Relaxed structures from a DFT study of AlH3(N(CH3)3) adsorbed on Al/Sc-terminated Al3Sc(111)

They can include metastable forms and reference structures, such as a clean host or a free molecule. Learned potentials proposed many of the starting structures, and made any amorphous part.

A slab (Al49C3H12NSc16), relaxed in rev-vdW-DF2 with the first 32 atoms held:
81
Lattice="11.5808 0 0 -5.7904 10.0292 0 0 0 25" pbc="T T F"
Sc 0 0 6
Al 2.895 0 6
Sc 5.79 0 6
Al 8.686 0 6
Al -1.448 2.507 6
Al 1.448 2.507 6
Al 4.343 2.507 6
Al 7.238 2.507 6
Sc -2.895 5.015 6
Al 0 5.015 6
Sc 2.895 5.015 6
Al 5.79 5.015 6
Al -4.343 7.522 6
Al -1.448 7.522 6
Al 1.448 7.522 6
Al 4.343 7.522 6
Al 1.448 0.836 8.364
Al 4.343 0.836 8.364
Al 7.238 0.836 8.364
Al 10.133 0.836 8.364
Sc 0 3.343 8.364
Al 2.895 3.343 8.364
Sc 5.79 3.343 8.364
Al 8.686 3.343 8.364
Al -1.448 5.85 8.364
Al 1.448 5.85 8.364
Al 4.343 5.85 8.364
Al 7.238 5.85 8.364
Sc -2.895 8.358 8.364
Al 0 8.358 8.364
Sc 2.895 8.358 8.364
Al 5.79 8.358 8.364
Sc 2.902 1.689 10.708
Sc 8.692 1.673 10.731
Al -2.885 6.711 10.749
Sc -0.002 6.687 10.727
Al 2.884 6.705 10.739
Sc 5.796 6.702 10.737
Al -1.481 9.184 10.749
Al 1.466 9.177 10.742
Al 0.007 1.689 10.779
Al 5.799 1.712 10.762
Al -1.422 4.162 10.765
Al 1.41 4.16 10.771
Al 4.373 4.18 10.768
Al 7.214 4.172 10.763
Al -4.326 9.192 10.786
Al 4.307 9.178 10.772
Sc 5.782 0.002 13.032
Sc -2.898 5.019 13.049
Al 2.913 0.002 13.148
Sc 2.885 5.015 13.051
Al 8.588 0.055 13.205
Al -1.425 2.568 13.225
Al 5.793 4.987 13.245
Al 4.311 7.441 13.178
Al -4.299 7.505 13.224
Al -1.453 7.531 13.226
Al 1.465 7.548 13.222
Sc 5.756 10.007 13.16
Al 1.432 2.529 13.253
Al 4.346 2.525 13.268
Al 7.209 2.531 13.278
Al -0.005 5.002 13.265
H 4.14 9.155 14.029
H 0.092 0.039 15.236
Al 6.196 8.438 15.477
H -2.294 9.213 15.855
H 2.483 0.541 16.422
H -2.845 6.957 16.427
H 5.162 7.582 16.363
C -2.885 9.595 16.699
N -3.985 8.646 17.002
C -3.418 7.306 17.298
H 7.343 6.602 17.497
H -2.231 9.709 17.581
H 0.631 0.099 17.953
H -2.754 7.361 18.178
C -4.735 9.142 18.183
H 6.031 8.446 18.415
H -4.056 9.229 19.049

A slab (Al49C3H12NSc16), relaxed in rev-vdW-DF2 with the first 32 atoms held:
81
Lattice="11.5808 0 0 -5.7904 10.0292 0 0 0 25" pbc="T T F"
Sc 0 0 6
Al 2.895 0 6
Sc 5.79 0 6
Al 8.686 0 6
Al -1.448 2.507 6
Al 1.448 2.507 6
Al 4.343 2.507 6
Al 7.238 2.507 6
Sc -2.895 5.015 6
Al 0 5.015 6
Sc 2.895 5.015 6
Al 5.79 5.015 6
Al -4.343 7.522 6
Al -1.448 7.522 6
Al 1.448 7.522 6
Al 4.343 7.522 6
Al 1.448 0.836 8.364
Al 4.343 0.836 8.364
Al 7.238 0.836 8.364
Al 10.133 0.836 8.364
Sc 0 3.343 8.364
Al 2.895 3.343 8.364
Sc 5.79 3.343 8.364
Al 8.686 3.343 8.364
Al -1.448 5.85 8.364
Al 1.448 5.85 8.364
Al 4.343 5.85 8.364
Al 7.238 5.85 8.364
Sc -2.895 8.358 8.364
Al 0 8.358 8.364
Sc 2.895 8.358 8.364
Al 5.79 8.358 8.364
Sc 2.889 1.669 10.725
Sc 8.678 1.679 10.723
Sc -0.006 6.684 10.715
Al 2.877 6.695 10.741
Al 4.314 9.208 10.74
Al -0.001 1.709 10.768
Al 5.784 1.709 10.777
Al -1.427 4.166 10.764
Al 1.42 4.159 10.767
Al 4.358 4.17 10.77
Al 7.209 4.17 10.759
Al -2.901 6.714 10.764
Sc 5.77 6.707 10.781
Al -4.327 9.188 10.754
Al -1.487 9.171 10.775
Al 1.471 9.182 10.763
Sc -0.001 10.02 13.045
Sc 5.793 10.021 13.045
Sc 2.895 4.997 13.091
Sc 8.688 5.003 13.062
Al -1.428 2.514 13.249
Al 4.362 2.491 13.242
Al 5.784 4.937 13.195
Al -0.018 4.976 13.234
Al -4.273 7.536 13.183
Al 1.47 7.535 13.16
Al 2.892 10.016 13.213
Al 1.426 2.499 13.261
Al 7.222 2.504 13.258
Al -1.445 7.518 13.27
Al 4.304 7.536 13.303
Al -2.898 9.999 13.262
H 4.74 7.531 15.036
H 2.884 4.992 15.113
Al 4.249 5.89 15.516
H 2.382 8.37 16.127
H 1.366 6.902 16.199
H 5.418 5.233 16.4
C 2.064 7.534 16.766
N 3.246 6.732 17.157
H 4.503 8.429 17.272
H 2.109 4.973 17.448
H 1.556 7.931 17.663
C 4.197 7.586 17.906
C 2.813 5.601 18.011
H 5.084 6.996 18.169
H 3.689 5 18.288
H 3.721 7.973 18.824
H 2.319 5.979 18.923

A slab (Al49C3H12NSc16), relaxed in rev-vdW-DF2 with the first 32 atoms held:
81
Lattice="11.5808 0 0 -5.7904 10.0292 0 0 0 25" pbc="T T F"
Sc 0 0 6
Al 2.895 0 6
Sc 5.79 0 6
Al 8.686 0 6
Al -1.448 2.507 6
Al 1.448 2.507 6
Al 4.343 2.507 6
Al 7.238 2.507 6
Sc -2.895 5.015 6
Al 0 5.015 6
Sc 2.895 5.015 6
Al 5.79 5.015 6
Al -4.343 7.522 6
Al -1.448 7.522 6
Al 1.448 7.522 6
Al 4.343 7.522 6
Al 1.448 0.836 8.364
Al 4.343 0.836 8.364
Al 7.238 0.836 8.364
Al 10.133 0.836 8.364
Sc 0 3.343 8.364
Al 2.895 3.343 8.364
Sc 5.79 3.343 8.364
Al 8.686 3.343 8.364
Al -1.448 5.85 8.364
Al 1.448 5.85 8.364
Al 4.343 5.85 8.364
Al 7.238 5.85 8.364
Sc -2.895 8.358 8.364
Al 0 8.358 8.364
Sc 2.895 8.358 8.364
Al 5.79 8.358 8.364
Al -0.001 1.697 10.746
Sc 2.895 1.672 10.725
Sc -0.007 6.685 10.723
Sc 5.783 6.696 10.735
Al -4.316 9.184 10.749
Al 1.437 9.173 10.733
Al 4.331 9.175 10.739
Sc 8.678 1.645 10.784
Al 5.786 1.703 10.761
Al -1.433 4.163 10.758
Al 1.414 4.16 10.774
Al 4.368 4.169 10.771
Al 7.203 4.159 10.775
Al -2.902 6.718 10.767
Al 2.885 6.72 10.767
Al -1.488 9.178 10.765
Sc 5.781 0.008 13.04
Sc 0.009 0.007 13.058
Sc -2.894 5.026 13.055
Sc 2.895 5.024 13.054
Al 1.445 2.538 13.244
Al -1.39 2.562 13.153
Al 7.186 2.555 13.232
Al -4.302 7.544 13.228
Al 1.459 7.542 13.2
Al 4.329 7.544 13.228
Al -2.89 10.003 13.239
Al 4.351 2.531 13.261
Al 0.001 5.003 13.26
Al 5.778 5.006 13.263
Al -1.457 7.536 13.267
Al 2.868 10.026 13.28
H 0.044 0.071 15.072
H 8.555 0.149 15.064
Al 4.327 9.529 15.53
H -0.453 2.391 16.19
H 9.345 2.501 16.176
H 4.127 8.202 16.407
C 10.219 2.232 16.787
N 10.127 0.807 17.179
H 0.64 0.609 17.4
H 8.022 0.865 17.354
H -1.332 2.875 17.684
C 11.311 0.441 17.992
C 8.892 0.586 17.964
H 3.026 9.553 18.229
H 5.458 9.409 18.265
H -0.231 1.056 18.908
H 8.908 1.2 18.881

A slab (Al49C3H12NSc16), relaxed in rev-vdW-DF2 with the first 32 atoms held:
81
Lattice="11.5808 0 0 -5.7904 10.0292 0 0 0 25" pbc="T T F"
Sc 0 0 6
Al 2.895 0 6
Sc 5.79 0 6
Al 8.686 0 6
Al -1.448 2.507 6
Al 1.448 2.507 6
Al 4.343 2.507 6
Al 7.238 2.507 6
Sc -2.895 5.015 6
Al 0 5.015 6
Sc 2.895 5.015 6
Al 5.79 5.015 6
Al -4.343 7.522 6
Al -1.448 7.522 6
Al 1.448 7.522 6
Al 4.343 7.522 6
Al 1.448 0.836 8.364
Al 4.343 0.836 8.364
Al 7.238 0.836 8.364
Al 10.133 0.836 8.364
Sc 0 3.343 8.364
Al 2.895 3.343 8.364
Sc 5.79 3.343 8.364
Al 8.686 3.343 8.364
Al -1.448 5.85 8.364
Al 1.448 5.85 8.364
Al 4.343 5.85 8.364
Al 7.238 5.85 8.364
Sc -2.895 8.358 8.364
Al 0 8.358 8.364
Sc 2.895 8.358 8.364
Al 5.79 8.358 8.364
Sc 2.907 1.674 10.737
Sc 8.7 1.674 10.706
Al 4.362 4.183 10.747
Al 7.212 4.165 10.748
Al -2.904 6.72 10.748
Sc 0.001 6.697 10.731
Sc 5.784 6.692 10.729
Al -4.339 9.181 10.736
Al 0.011 1.705 10.77
Al 5.794 1.699 10.787
Al -1.414 4.172 10.761
Al 1.426 4.167 10.763
Al 2.888 6.728 10.772
Al -1.482 9.177 10.768
Al 1.458 9.199 10.775
Al 4.301 9.178 10.771
Sc 2.893 5.015 13.049
Sc 8.684 5.012 13.034
Sc 5.781 10.023 13.051
Al 2.802 0.014 13.159
Al 7.257 2.533 13.154
Al 4.343 2.563 13.222
Al 5.791 4.998 13.227
Al -1.443 7.415 13.224
Al -4.32 7.535 13.229
Al 1.502 7.522 13.229
Sc -0.041 10.014 13.157
Al 2.897 10.002 13.242
Al -1.436 2.514 13.261
Al 1.428 2.527 13.257
Al 0.002 4.972 13.268
Al 4.334 7.528 13.275
H -1.615 9.083 14.02
H 5.859 0.051 15.236
Al 4.618 1.156 15.473
H 6.924 3.354 15.86
H 3.346 0.709 16.349
H 4.715 4.113 16.372
H 7.51 1.779 16.464
C 6.91 2.665 16.715
N 5.514 2.254 16.998
C 4.684 3.459 17.255
H 3.645 3.151 17.439
H 7.342 3.169 17.597
H 6.109 0.484 17.996
H 5.069 4.004 18.133
C 5.504 1.379 18.198
H 4.475 1.074 18.419
H 5.93 1.921 19.059

A slab (Al49C3H12NSc16), relaxed in rev-vdW-DF2 with the first 32 atoms held:
81
Lattice="11.5808 0 0 -5.7904 10.0292 0 0 0 25" pbc="T T F"
Sc 0 0 6
Al 2.895 0 6
Sc 5.79 0 6
Al 8.686 0 6
Al -1.448 2.507 6
Al 1.448 2.507 6
Al 4.343 2.507 6
Al 7.238 2.507 6
Sc -2.895 5.015 6
Al 0 5.015 6
Sc 2.895 5.015 6
Al 5.79 5.015 6
Al -4.343 7.522 6
Al -1.448 7.522 6
Al 1.448 7.522 6
Al 4.343 7.522 6
Al 1.448 0.836 8.364
Al 4.343 0.836 8.364
Al 7.238 0.836 8.364
Al 10.133 0.836 8.364
Sc 0 3.343 8.364
Al 2.895 3.343 8.364
Sc 5.79 3.343 8.364
Al 8.686 3.343 8.364
Al -1.448 5.85 8.364
Al 1.448 5.85 8.364
Al 4.343 5.85 8.364
Al 7.238 5.85 8.364
Sc -2.895 8.358 8.364
Al 0 8.358 8.364
Sc 2.895 8.358 8.364
Al 5.79 8.358 8.364
Al 0.01 1.691 10.739
Sc 2.883 1.672 10.735
Al -1.435 4.197 10.733
Sc -0.003 6.692 10.724
Sc 5.79 6.686 10.725
Al -4.32 9.175 10.749
Al 4.321 9.181 10.746
Al 5.79 1.712 10.775
Sc 8.705 1.691 10.784
Al 1.413 4.17 10.767
Al 4.364 4.162 10.771
Al 7.209 4.166 10.761
Al -2.901 6.728 10.765
Al 2.895 6.724 10.774
Al -1.478 9.183 10.767
Al 1.468 9.188 10.758
Sc 8.674 5.018 13.04
Sc 2.887 5.01 13.054
Sc -0.009 10.022 13.055
Sc 5.79 10.017 13.056
Al 1.422 2.507 13.229
Al 7.172 2.527 13.233
Al -0.012 4.992 13.201
Al -4.318 7.529 13.238
Al 4.316 7.508 13.242
Al -2.893 9.982 13.228
Al 2.877 9.951 13.153
Al -1.459 2.53 13.285
Al 4.344 2.521 13.263
Al 5.774 4.995 13.261
Al -1.464 7.522 13.267
Al 1.458 7.526 13.26
H 9.939 2.534 15.071
H 5.76 9.948 15.069
Al -0.296 1.507 15.533
H 8.31 0.637 16.178
H 3.525 9.19 16.189
H 0.751 2.346 16.411
C 8.988 0.022 16.788
N 10.167 0.828 17.181
H 9.041 2.607 17.361
H 5.617 9.159 17.397
H 2.66 9.695 17.684
C 9.726 2.001 17.969
C 5.295 10.024 17.992
H -0.98 2.608 18.234
H 0.385 0.591 18.268
H 9.208 1.672 18.887
H 4.786 9.673 18.906
